Relaxed structures from a DFT study of interstitial H at the perfect basal screw dislocation in AlN (P63mc)

They can include metastable forms and reference structures, such as a clean host or a free molecule. Learned potentials proposed many of the starting structures, and made any amorphous part.

The defect in the dipole's cell (Al288HN288, net moment 1 μB), relaxed in r2SCAN:
577
Lattice="16.2484 -14.9327 1.5532 16.1962 14.9327 -1.5536 0 0 12.4276" pbc="T T T"
N 22.73 7.166 -0.674
Al 10.138 7.745 -0.58
Al 20.937 7.769 -0.491
N 20.94 9.667 -0.463
N 20.937 4.701 -0.395
Al 11.945 5.276 -0.384
N 11.935 7.169 -0.432
N 17.327 7.182 -0.374
Al 15.532 7.768 -0.361
N 15.535 9.662 -0.357
Al 11.942 10.231 -0.433
Al 17.328 10.256 -0.357
Al 20.927 2.8 -0.254
N 15.538 4.689 -0.286
Al 17.328 5.287 -0.304
N 17.325 12.152 -0.285
Al 15.533 12.739 -0.254
N 11.927 2.189 -0.167
N 17.321 2.2 -0.14
Al 15.531 2.791 -0.142
N 15.565 -0.295 0.109
Al 17.352 0.302 0.078
N 20.967 -0.311 0.18
Al 11.959 0.288 0.154
N 3.774 2.201 0.186
Al 29.059 2.792 0.185
Al 15.563 -2.193 0.26
N 10.2 -0.309 0.347
N 25.436 2.177 0.346
N 11.963 -2.799 0.353
Al 20.969 -2.21 0.395
Al 22.718 0.32 0.422
Al 10.177 -2.195 0.497
Al 7.441 2.788 0.522
N 10.162 -5.273 0.616
N 7.439 4.684 0.588
Al 25.454 5.274 0.593
Al 22.756 -4.71 0.665
N 22.741 -2.827 0.673
Al 6.537 -4.672 0.922
N 23.668 4.686 0.942
Al 23.645 7.763 0.854
N 26.398 -5.297 0.965
N 6.523 -2.773 0.956
Al 23.685 2.799 0.99
Al 9.226 5.263 0.961
N 9.218 7.159 0.956
Al 26.416 -2.224 1.105
N 20.024 7.185 1.077
Al 12.839 7.759 1.13
N 12.845 9.65 1.127
Al 20.027 10.254 1.108
N 28.202 -2.811 1.223
Al 4.732 -2.199 1.17
N 9.178 2.186 1.235
N 12.847 4.684 1.196
Al 20.024 5.291 1.158
N 14.634 7.174 1.193
Al 18.229 7.771 1.17
N 18.232 9.667 1.186
Al 14.636 10.248 1.2
N 26.472 -0.338 1.322
Al 6.481 0.324 1.304
N 19.997 2.195 1.338
N 18.232 4.697 1.255
Al 14.638 5.279 1.253
N 14.639 12.143 1.285
Al 18.227 12.74 1.276
N 4.72 -0.301 1.374
N 31.78 -0.294 1.447
Al 28.213 0.288 1.446
N 14.627 2.194 1.428
Al 12.838 2.79 1.372
Al 18.217 2.799 1.39
Al 1.121 0.302 1.466
Al 14.653 0.294 1.644
N 14.652 -12.736 1.675
Al 18.241 -12.134 1.701
N 12.875 -0.303 1.722
N 18.247 -0.296 1.663
Al 20.026 0.304 1.671
N 28.165 2.19 1.734
N 18.255 -10.236 1.843
N 14.661 -2.788 1.829
Al 18.253 -2.195 1.832
Al 4.682 2.806 1.783
N 12.87 -10.245 1.912
Al 14.662 -9.652 1.852
Al 20.047 -9.643 1.933
N 14.657 -7.755 1.914
Al 18.253 -7.163 1.934
N 18.255 -5.268 1.922
Al 14.659 -4.683 1.912
N 20.041 -2.787 1.943
Al 12.868 -2.199 1.877
Al 9.222 0.272 1.893
N 6.436 2.176 1.942
Al 26.387 2.792 1.901
N 20.047 -7.751 2.024
Al 12.862 -7.168 1.982
N 12.866 -5.275 1.994
Al 20.051 -4.684 2.002
N 9.238 -2.779 2.095
N 23.737 -0.319 2.061
N 26.38 4.683 2.104
Al 6.504 5.267 2.133
N 9.243 -7.76 2.162
N 23.684 -5.289 2.233
Al 9.249 -4.679 2.185
Al 23.685 -2.206 2.222
Al 23.673 -7.185 2.253
N 7.455 -5.266 2.449
N 22.728 7.175 2.432
Al 25.476 -4.7 2.497
Al 7.456 -2.189 2.497
Al 22.729 5.277 2.503
Al 10.134 7.755 2.524
N 25.467 -2.803 2.605
N 10.156 4.678 2.559
Al 20.933 7.77 2.613
N 20.939 9.668 2.642
N 3.822 -2.783 2.724
N 7.503 -0.295 2.709
N 22.66 2.167 2.667
N 20.932 4.706 2.711
Al 11.943 5.278 2.723
N 11.931 7.172 2.676
N 17.327 7.182 2.731
Al 15.532 7.768 2.746
Al 11.936 10.238 2.672
Al 17.329 10.255 2.75
Al 29.097 -2.203 2.805
Al 10.152 2.793 2.778
Al 20.906 2.807 2.845
N 15.536 4.69 2.821
Al 17.327 5.288 2.8
N 15.536 9.662 2.752
N 17.327 12.151 2.822
Al 25.441 0.259 2.85
N 11.927 2.188 2.939
Al 15.535 12.74 2.854
N 2.026 -0.293 2.993
N 29.114 -0.307 2.975
Al 3.808 0.311 2.978
Al 30.886 0.297 3.027
N 17.312 2.2 2.966
Al 15.525 2.792 2.964
N 17.343 -12.733 3.232
Al 15.555 -12.14 3.245
N 15.554 -0.296 3.217
Al 17.336 0.302 3.185
N 20.938 -0.305 3.28
Al 11.958 0.287 3.259
N 3.775 2.201 3.294
Al 29.069 2.795 3.297
N 15.563 -10.242 3.39
Al 17.354 -9.647 3.404
N 17.348 -2.783 3.393
Al 15.557 -2.194 3.367
Al 22.699 0.324 3.405
N 25.406 2.185 3.435
N 20.956 -10.229 3.487
Al 11.971 -9.65 3.494
N 11.955 -7.754 3.544
N 17.352 -7.752 3.478
Al 15.557 -7.165 3.468
N 15.559 -5.27 3.468
Al 17.353 -4.679 3.465
N 11.963 -2.798 3.459
Al 20.953 -2.206 3.497
N 10.2 -0.309 3.453
Al 20.958 -7.17 3.595
N 20.962 -5.273 3.573
Al 11.961 -4.689 3.554
Al 10.177 -2.194 3.603
Al 7.442 2.788 3.631
Al 10.159 -7.166 3.698
N 10.164 -5.269 3.723
N 22.737 -2.794 3.743
N 7.44 4.683 3.696
Al 25.451 5.28 3.697
N 22.751 -7.768 3.778
Al 22.757 -4.687 3.754
Al 6.536 -4.671 4.028
N 23.661 4.695 4.042
Al 23.644 7.772 3.961
N 26.39 -5.282 4.066
N 6.523 -2.772 4.062
Al 23.665 2.803 4.078
Al 9.226 5.268 4.067
N 9.216 7.167 4.06
Al 26.403 -2.198 4.2
N 20.021 7.189 4.182
Al 12.836 7.764 4.237
N 12.841 9.655 4.232
Al 20.026 10.257 4.214
N 28.188 -2.803 4.327
Al 4.733 -2.198 4.277
N 9.178 2.184 4.343
N 12.845 4.686 4.302
Al 20.018 5.297 4.262
N 14.631 7.177 4.3
Al 18.226 7.774 4.276
N 18.231 9.668 4.293
Al 14.633 10.251 4.306
N 26.429 -0.313 4.379
Al 6.481 0.325 4.412
N 19.985 2.206 4.44
N 18.226 4.701 4.361
Al 14.635 5.282 4.358
N 14.634 12.146 4.39
Al 18.228 12.741 4.383
N 4.721 -0.301 4.482
Al 28.186 0.291 4.536
N 14.621 2.195 4.534
Al 12.835 2.791 4.479
Al 18.206 2.803 4.494
N 31.787 -0.295 4.56
Al 1.125 0.303 4.575
N 14.66 -12.735 4.786
Al 18.242 -12.133 4.809
N 12.87 -0.303 4.829
N 18.235 -0.294 4.767
Al 14.645 0.295 4.751
Al 20.009 0.317 4.765
N 28.152 2.194 4.834
N 14.658 -2.788 4.938
Al 18.248 -2.194 4.939
Al 4.683 2.808 4.89
N 12.876 -10.243 5.022
N 18.256 -10.235 4.95
Al 14.666 -9.65 4.96
Al 20.047 -9.641 5.04
N 14.658 -7.754 5.022
Al 18.253 -7.162 5.04
N 18.255 -5.267 5.029
Al 14.659 -4.683 5.02
N 20.037 -2.784 5.049
Al 12.866 -2.199 4.985
N 23.732 -0.308 5.035
Al 9.223 0.271 5.001
N 6.436 2.176 5.05
Al 26.372 2.795 4.994
N 20.047 -7.748 5.131
Al 12.863 -7.167 5.09
N 12.866 -5.274 5.102
Al 20.05 -4.681 5.108
N 9.239 -2.776 5.202
N 26.377 4.686 5.205
Al 6.505 5.272 5.239
N 9.242 -7.754 5.267
N 23.679 -5.272 5.332
Al 9.25 -4.675 5.292
Al 23.676 -2.199 5.294
Al 23.671 -7.173 5.357
N 22.724 7.187 5.535
N 7.456 -5.26 5.556
Al 25.472 -4.682 5.6
Al 7.456 -2.189 5.604
Al 22.724 5.293 5.603
Al 10.132 7.763 5.629
N 25.458 -2.781 5.704
N 22.653 2.187 5.731
N 10.156 4.68 5.665
Al 20.93 7.778 5.717
N 20.937 9.673 5.748
N 3.822 -2.781 5.83
N 7.503 -0.294 5.817
N 20.927 4.717 5.816
Al 11.942 5.281 5.83
N 11.928 7.177 5.783
N 17.324 7.186 5.837
Al 11.934 10.244 5.777
Al 29.09 -2.196 5.907
Al 25.43 0.268 5.931
Al 10.151 2.794 5.885
Al 20.896 2.821 5.943
N 15.532 4.692 5.926
Al 17.321 5.293 5.905
Al 15.53 7.771 5.852
N 15.534 9.665 5.857
Al 17.327 10.258 5.856
N 17.325 12.153 5.928
N 11.927 2.189 6.048
Al 15.532 12.742 5.959
N 2.029 -0.293 6.102
N 29.099 -0.3 6.07
Al 3.809 0.311 6.085
Al 30.876 0.298 6.129
N 17.301 2.202 6.069
Al 15.517 2.795 6.07
N 17.346 -12.732 6.34
N 15.546 -0.297 6.323
Al 17.322 0.304 6.288
Al 15.559 -12.138 6.355
N 20.928 -0.289 6.363
Al 11.958 0.288 6.369
Al 22.687 0.343 6.373
N 3.775 2.202 6.401
Al 29.062 2.797 6.399
N 15.565 -10.24 6.499
Al 17.356 -9.645 6.512
N 17.348 -2.783 6.501
Al 15.555 -2.195 6.475
N 25.393 2.193 6.528
N 20.957 -10.226 6.594
Al 11.969 -9.648 6.6
N 17.354 -7.749 6.587
Al 15.558 -7.164 6.577
N 15.56 -5.269 6.576
Al 17.354 -4.679 6.573
N 11.964 -2.797 6.568
Al 20.951 -2.195 6.598
N 10.2 -0.309 6.562
N 11.955 -7.752 6.651
Al 20.959 -7.164 6.702
N 20.962 -5.267 6.68
Al 11.961 -4.688 6.662
Al 10.177 -2.194 6.712
Al 7.442 2.789 6.737
Al 10.16 -7.161 6.804
N 10.164 -5.265 6.83
N 22.735 -2.779 6.833
N 7.439 4.684 6.802
Al 25.452 5.291 6.798
N 22.753 -7.76 6.884
Al 22.755 -4.675 6.855
Al 6.536 -4.671 7.136
Al 23.654 2.841 7.14
N 23.664 4.721 7.131
Al 23.641 7.765 7.072
N 26.385 -5.271 7.167
N 6.523 -2.772 7.17
Al 9.224 5.27 7.171
N 9.213 7.168 7.163
Al 26.399 -2.184 7.301
N 20.018 7.201 7.286
Al 12.837 7.766 7.343
N 12.841 9.658 7.335
Al 20.026 10.254 7.322
N 28.183 -2.796 7.431
Al 4.733 -2.199 7.384
N 12.847 4.686 7.409
Al 20.008 5.314 7.363
N 14.632 7.178 7.407
Al 18.223 7.779 7.383
N 18.229 9.672 7.4
Al 14.633 10.253 7.412
N 26.42 -0.298 7.471
Al 6.482 0.324 7.519
N 9.178 2.186 7.45
N 19.964 2.215 7.532
N 18.22 4.707 7.464
Al 14.637 5.283 7.467
N 14.633 12.148 7.496
Al 18.227 12.741 7.49
N 4.721 -0.301 7.589
Al 28.179 0.296 7.635
N 14.625 2.196 7.646
Al 12.837 2.791 7.588
Al 18.191 2.811 7.595
N 31.781 -0.293 7.663
Al 1.121 0.303 7.681
Al 19.979 0.326 7.845
N 14.654 -12.734 7.89
Al 18.244 -12.132 7.917
N 12.873 -0.302 7.939
N 18.221 -0.295 7.864
Al 14.65 0.296 7.863
N 28.147 2.199 7.935
N 14.66 -2.787 8.047
Al 18.252 -2.194 8.046
N 23.717 -0.28 8.021
Al 4.683 2.808 7.997
N 12.873 -10.241 8.127
N 18.258 -10.233 8.058
Al 14.664 -9.649 8.067
Al 20.049 -9.637 8.148
N 14.658 -7.753 8.129
Al 18.255 -7.158 8.148
N 18.259 -5.262 8.137
Al 14.659 -4.682 8.129
Al 12.867 -2.198 8.094
Al 9.223 0.272 8.109
Al 26.368 2.807 8.087
N 20.05 -7.743 8.239
Al 12.862 -7.166 8.198
N 12.866 -5.274 8.209
Al 20.055 -4.673 8.215
N 20.048 -2.776 8.157
N 6.437 2.176 8.157
N 9.238 -2.778 8.31
N 26.372 4.692 8.307
Al 6.506 5.273 8.344
N 9.243 -7.746 8.371
N 23.677 -5.258 8.437
Al 9.248 -4.679 8.401
Al 23.672 -2.168 8.387
Al 23.67 -7.164 8.462
N 22.726 7.167 8.648
N 7.453 -5.264 8.665
Al 25.471 -4.672 8.704
Al 7.456 -2.189 8.712
N 22.616 2.327 8.732
Al 22.724 5.258 8.719
Al 10.136 7.755 8.729
N 25.453 -2.765 8.806
N 10.155 4.682 8.771
Al 20.933 7.766 8.829
N 3.821 -2.782 8.938
N 7.503 -0.295 8.924
N 20.904 4.748 8.92
Al 11.944 5.279 8.936
N 11.932 7.173 8.888
N 17.327 7.186 8.947
N 20.938 9.666 8.857
Al 11.936 10.245 8.881
Al 29.088 -2.194 9.01
Al 25.415 0.313 9.011
Al 10.151 2.795 8.992
Al 20.858 2.872 9.025
N 15.537 4.691 9.035
Al 17.327 5.292 9.018
Al 15.531 7.77 8.96
N 15.534 9.665 8.964
Al 17.327 10.258 8.964
N 17.324 12.154 9.035
Al 15.531 12.741 9.065
N 2.026 -0.293 9.207
N 29.094 -0.297 9.17
Al 3.808 0.311 9.192
Al 30.873 0.299 9.234
Al 22.577 0.513 9.208
N 11.927 2.189 9.155
N 17.318 2.203 9.185
Al 15.528 2.793 9.182
N 17.343 -12.731 9.446
N 15.56 -0.294 9.435
N 20.913 -0.276 9.425
Al 17.345 0.305 9.406
Al 15.555 -12.138 9.46
Al 11.958 0.288 9.476
N 3.774 2.202 9.507
Al 29.056 2.795 9.504
N 15.564 -10.241 9.605
Al 17.355 -9.644 9.618
N 17.355 -2.777 9.611
Al 15.56 -2.192 9.583
N 25.407 2.205 9.623
N 20.958 -10.227 9.7
Al 11.965 -9.648 9.706
N 17.354 -7.749 9.693
Al 15.559 -7.163 9.683
N 15.563 -5.268 9.683
Al 17.356 -4.674 9.681
N 11.963 -2.798 9.675
Al 20.973 -2.175 9.705
N 10.2 -0.309 9.669
N 11.954 -7.752 9.758
Al 20.963 -7.158 9.808
N 20.973 -5.256 9.787
Al 11.96 -4.69 9.77
Al 10.177 -2.195 9.819
Al 7.442 2.79 9.843
Al 10.156 -7.17 9.915
N 10.163 -5.271 9.94
N 7.439 4.686 9.908
Al 25.433 5.257 9.911
N 22.754 -7.76 9.988
Al 22.765 -4.655 9.965
N 22.773 -2.732 9.968
Al 6.535 -4.673 10.243
Al 23.641 7.762 10.176
N 26.393 -5.284 10.261
N 6.522 -2.773 10.277
Al 23.634 2.706 10.277
N 23.649 4.645 10.259
Al 9.225 5.27 10.278
N 9.217 7.171 10.271
Al 26.395 -2.19 10.413
N 20.021 7.196 10.404
Al 12.838 7.762 10.448
N 12.841 9.654 10.441
Al 20.027 10.252 10.429
N 28.186 -2.793 10.534
Al 4.732 -2.199 10.491
N 12.848 4.684 10.515
Al 20.017 5.306 10.49
N 14.633 7.176 10.514
Al 18.226 7.777 10.493
N 18.23 9.67 10.507
Al 14.633 10.251 10.519
N 26.399 -0.294 10.575
Al 6.481 0.325 10.625
N 9.177 2.185 10.556
N 20.017 2.216 10.65
N 18.23 4.7 10.577
Al 14.639 5.281 10.574
N 14.634 12.146 10.603
Al 18.227 12.74 10.597
N 4.72 -0.301 10.696
Al 28.175 0.291 10.734
Al 12.839 2.79 10.694
Al 18.224 2.801 10.713
N 31.779 -0.294 10.768
H 23.737 0.003 10.834
Al 1.12 0.302 10.787
N 14.627 2.195 10.752
N 14.65 -12.734 10.996
Al 18.242 -12.133 11.023
N 12.875 -0.303 11.045
N 18.273 -0.285 10.981
Al 14.653 0.295 10.969
Al 20.068 0.324 10.983
N 28.145 2.192 11.045
Al 4.682 2.808 11.103
N 12.869 -10.243 11.234
N 18.257 -10.235 11.164
Al 14.662 -9.651 11.173
N 14.657 -7.755 11.235
N 18.262 -5.263 11.242
Al 14.66 -4.682 11.235
N 14.661 -2.787 11.152
Al 12.868 -2.199 11.199
Al 18.265 -2.186 11.152
Al 9.222 0.272 11.215
Al 26.363 2.794 11.202
Al 20.048 -9.639 11.252
N 20.049 -7.746 11.341
Al 12.862 -7.168 11.304
Al 18.255 -7.159 11.254
N 12.867 -5.275 11.316
Al 20.058 -4.674 11.321
N 20.059 -2.773 11.257
N 6.436 2.177 11.263
N 9.237 -2.778 11.417
N 26.371 4.681 11.421
N 9.236 -7.769 11.481
N 23.682 -5.262 11.545
Al 9.247 -4.679 11.507
Al 6.505 5.27 11.451
Al 23.67 -7.17 11.566
Al 23.726 -2.309 11.603
N 7.454 -5.267 11.771
Al 25.498 -4.722 11.817
Al 7.455 -2.189 11.818
N 23.925 -0.476 11.757
Al 22.736 5.261 11.821
N 25.515 -2.848 11.928
N 10.156 4.68 11.878
N 3.822 -2.783 12.045
N 7.503 -0.294 12.031
N 22.677 2.134 12.027
Al 29.089 -2.2 12.119
Al 10.152 2.794 12.097
Al 25.565 0.272 12.246
N 2.026 -0.294 12.313
N 29.091 -0.301 12.278
Al 3.807 0.311 12.298
Al 30.873 0.297 12.339
N 17.342 -12.732 12.552
Al 15.553 -12.14 12.565
N 15.563 -10.242 12.711
Al 17.354 -9.646 12.724
N 17.357 -2.78 12.711
N 20.956 -10.227 12.806
Al 11.962 -9.652 12.813
N 17.354 -7.751 12.798
Al 15.559 -7.164 12.789
N 15.563 -5.269 12.788
Al 17.357 -4.677 12.785
N 11.952 -7.756 12.864
Al 20.956 -7.171 12.914
N 20.959 -5.276 12.894
Al 11.959 -4.691 12.875
Al 10.155 -7.172 13.017
N 22.753 -7.762 13.095
